Relaxed crystal structures

Sr2TiGeO6 (Fm-3m), relaxed in r2SCAN+rVV10:
{"group": "Fm-3m", "cell": {"a": 7.684}, "sites": [["Sr", "8c", 0.25, 0.25, 0.25], ["Ge", "4a", 0, 0, 0], ["Ti", "4b", 0.5, 0.5, 0.5], ["O", "24e", 0.2461, 0, 0]]}

Sr2TiSiO6 (Fm-3m), relaxed in r2SCAN+rVV10:
{"group": "Fm-3m", "cell": {"a": 7.535}, "sites": [["Sr", "8c", 0.25, 0.25, 0.25], ["Si", "4a", 0, 0, 0], ["Ti", "4b", 0.5, 0.5, 0.5], ["O", "24e", 0.2396, 0, 0]]}

SrCa7O8 (Fm-3m), relaxed in r2SCAN+rVV10:
{"group": "Fm-3m", "cell": {"a": 9.659}, "sites": [["Sr", "4a", 0, 0, 0], ["Ca", "4b", 0.5, 0.5, 0.5], ["Ca", "24d", 0, 0.25, 0.25], ["O", "8c", 0.25, 0.25, 0.25], ["O", "24e", 0.2552, 0, 0]]}

Sr2AlAsO6 (Fm-3m), relaxed in r2SCAN+rVV10:
{"group": "Fm-3m", "cell": {"a": 7.523}, "sites": [["Sr", "8c", 0.25, 0.25, 0.25], ["Al", "4a", 0, 0, 0], ["As", "4b", 0.5, 0.5, 0.5], ["O", "24e", 0.2552, 0, 0]]}

Ca2AlAsO6 (Fm-3m), relaxed in r2SCAN+rVV10:
{"group": "Fm-3m", "cell": {"a": 7.368}, "sites": [["Ca", "8c", 0.25, 0.25, 0.25], ["Al", "4a", 0, 0, 0], ["As", "4b", 0.5, 0.5, 0.5], ["O", "24e", 0.2544, 0, 0]]}

SrTiO3 (I4/mcm), relaxed in rev-vdW-DF2:
{"group": "I4/mcm", "cell": {"a": 5.52, "c": 7.849}, "sites": [["Sr", "4b", 0, 0.5, 0.25], ["Ti", "4c", 0, 0, 0], ["O", "4a", 0, 0, 0.25], ["O", "8h", 0.2274, 0.7274, 0]]}

SrAs2O6 (P-31m), relaxed in rev-vdW-DF2:
{"group": "P-31m", "cell": {"a": 4.917, "c": 5.44}, "sites": [["Sr", "1a", 0, 0, 0], ["As", "2d", "1/3", "2/3", 0.5], ["O", "6k", 0.3832, 0, 0.3065]]}

SrTiO3 (Pm-3m), relaxed in rev-vdW-DF2:
{"group": "Pm-3m", "cell": {"a": 3.913}, "sites": [["Sr", "1b", 0.5, 0.5, 0.5], ["Ti", "1a", 0, 0, 0], ["O", "3d", 0.5, 0, 0]]}

Sr2GaSbO6 (I4/m), relaxed in rev-vdW-DF2:
{"group": "I4/m", "cell": {"a": 5.552, "c": 8.066}, "sites": [["Sr", "4d", 0, 0.5, 0.25], ["Ga", "2a", 0, 0, 0], ["Sb", "2b", 0, 0, 0.5], ["O", "4e", 0, 0, 0.2517], ["O", "8h", 0.2059, 0.2926, 0]]}

Sr4Ti3GeO12 (Im-3m), relaxed in rev-vdW-DF2:
{"group": "Im-3m", "cell": {"a": 7.78}, "sites": [["Sr", "8c", 0.25, 0.25, 0.25], ["Ge", "2a", 0, 0, 0], ["Ti", "6b", 0, 0.5, 0.5], ["O", "12d", 0.25, 0, 0.5], ["O", "12e", 0.2465, 0, 0]]}

SrTiO3 (R-3c), relaxed in r2SCAN+rVV10:
{"group": "R-3c", "cell": {"a": 5.513, "c": 13.48}, "sites": [["Sr", "6a", 0, 0, 0.25], ["Ti", "6b", 0, 0, 0], ["O", "18e", 0.5199, 0, 0.25]]}
